Relaxed crystal structures

Na3VNF5 (P-1), relaxed in r2SCAN+U:
{"group": "P-1", "cell": {"a": 5.671, "b": 5.577, "c": 9.138, "alpha": 81.84, "beta": 90.29, "gamma": 105.55}, "sites": [["N", "2i", 0.9668, 0.0338, 0.9424], ["V", "2i", 0.8586, 0.1731, 0.7626], ["F", "2i", 0.7482, 0.3522, 0.5769], ["F", "2i", 0.0902, 0.5177, 0.7822], ["F", "2i", 0.6472, 0.8391, 0.7194], ["F", "2i", 0.1277, 0.1274, 0.6364], ["F", "2i", 0.5674, 0.225, 0.8682], ["Na", "2i", 0.3426, 0.8156, 0.8886], ["Na", "2i", 0.5705, 0.5446, 0.3224], ["Na", "2i", 0.9822, 0.7426, 0.5892]]}

Na3VNF5 (P-1), relaxed in r2SCAN+U:
{"group": "P-1", "cell": {"a": 5.589, "b": 5.595, "c": 8.728, "alpha": 84.27, "beta": 87.66, "gamma": 99.41}, "sites": [["N", "2i", 0.9507, 0.0421, 0.9491], ["V", "2i", 0.8286, 0.1845, 0.7706], ["F", "2i", 0.7381, 0.3692, 0.5729], ["F", "2i", 0.0395, 0.5106, 0.8095], ["F", "2i", 0.6533, 0.8528, 0.7298], ["F", "2i", 0.1127, 0.1363, 0.6383], ["F", "2i", 0.5456, 0.3044, 0.8737], ["Na", "2i", 0.2517, 0.3744, 0.0379], ["Na", "2i", 0.6056, 0.5105, 0.3313], ["Na", "2i", 0.9745, 0.7508, 0.5981]]}

Na3VNF5 (P1), relaxed in r2SCAN+U:
{"group": "P1", "cell": {"a": 5.637, "b": 5.639, "c": 8.924, "alpha": 77.95, "beta": 75.21, "gamma": 86.03}, "sites": [["Na", "1a", 0, 0, 0], ["Na", "1a", 0.0891, 0.5892, 0.7551], ["Na", "1a", 0.3671, 0.8475, 0.3298], ["Na", "1a", 0.5693, 0.2071, 0.8356], ["Na", "1a", 0.6593, 0.7636, 0.6281], ["Na", "1a", 0.7513, 0.3927, 0.3833], ["V", "1a", 0.1987, 0.224, 0.5381], ["V", "1a", 0.5558, 0.6297, 0.0283], ["N", "1a", 0.2232, 0.3442, 0.3199], ["N", "1a", 0.3377, 0.4394, 0.1953], ["F", "1a", 0.0414, 0.9175, 0.5413], ["F", "1a", 0.2405, 0.1344, 0.7536], ["F", "1a", 0.3561, 0.9335, 0.0671], ["F", "1a", 0.3955, 0.5246, 0.5292], ["F", "1a", 0.4075, 0.5849, 0.8559], ["F", "1a", 0.5289, 0.0605, 0.4659], ["F", "1a", 0.7398, 0.7085, 0.1814], ["F", "1a", 0.7841, 0.8487, 0.8584], ["F", "1a", 0.7981, 0.3638, 0.971], ["F", "1a", 0.8759, 0.3945, 0.6157]]}

Ag3V2F14 (P-1), relaxed in r2SCAN+U:
{"group": "P-1", "cell": {"a": 6.86, "b": 5.774, "c": 7.757, "alpha": 85.56, "beta": 99.34, "gamma": 72.15}, "sites": [["Ag", "1a", 0, 0, 0], ["Ag", "2i", 0.3751, 0.2294, 0.8117], ["V", "2i", 0.2435, 0.407, 0.2843], ["F", "2i", 0.3102, -0.0728, -0.0038], ["F", "2i", 0.0705, 0.232, 0.2368], ["F", "2i", 0.3982, 0.6017, 0.3257], ["F", "2i", 0.4664, 0.1436, 0.3276], ["F", "2i", 0.0145, 0.6878, 0.2312], ["F", "2i", 0.2575, 0.4441, 0.0554], ["F", "2i", 0.2144, 0.3866, 0.5077]]}

Na3VNF5 (P-1), relaxed in r2SCAN+U:
{"group": "P-1", "cell": {"a": 5.748, "b": 6.964, "c": 9.501, "alpha": 60.43, "beta": 84.07, "gamma": 78.6}, "sites": [["N", "2i", 0.9594, 0.0255, 0.9375], ["V", "2i", 0.8226, 0.1381, 0.737], ["F", "2i", 0.6803, 0.2829, 0.5195], ["F", "2i", 0.9099, 0.4409, 0.6628], ["F", "2i", 0.7316, 0.8483, 0.7855], ["F", "2i", 0.1207, 0.0546, 0.6342], ["F", "2i", 0.4953, 0.2101, 0.8198], ["Na", "2i", 0.7074, 0.6474, 0.4221], ["Na", "2i", 0.4137, 0.8623, 0.9256], ["Na", "2i", -0.0019, 0.7542, 0.6355]]}

Na5V2N2F10 (P-1), relaxed in r2SCAN+U:
{"group": "P-1", "cell": {"a": 8.528, "b": 6.134, "c": 10.882, "alpha": 85.56, "beta": 87.67, "gamma": 86.5}, "sites": [["Na", "1d", 0.5, 0, 0], ["Na", "1f", 0.5, 0, 0.5], ["Na", "2i", 0.0555, 0.3312, 0.3849], ["Na", "2i", 0.0861, 0.3341, 0.9043], ["Na", "2i", 0.3508, 0.547, 0.6017], ["Na", "2i", 0.3526, 0.5383, 0.092], ["V", "2i", 0.2357, 0.8101, 0.8312], ["V", "2i", 0.2512, 0.7893, 0.3305], ["N", "2i", 0.0497, 0.9677, 0.7742], ["N", "2i", 0.057, 0.9224, 0.2559], ["F", "2i", 0.1342, 0.6567, 0.9842], ["F", "2i", 0.1361, 0.6508, 0.4718], ["F", "2i", 0.1676, 0.547, 0.7475], ["F", "2i", 0.2214, 0.5114, 0.2648], ["F", "2i", 0.2569, 0.0523, 0.4099], ["F", "2i", 0.2721, 0.0744, 0.9203], ["F", "2i", 0.3608, 0.8751, 0.679], ["F", "2i", 0.3709, 0.8559, 0.1857], ["F", "2i", 0.4305, 0.6767, 0.9061], ["F", "2i", 0.4425, 0.6842, 0.4165]]}
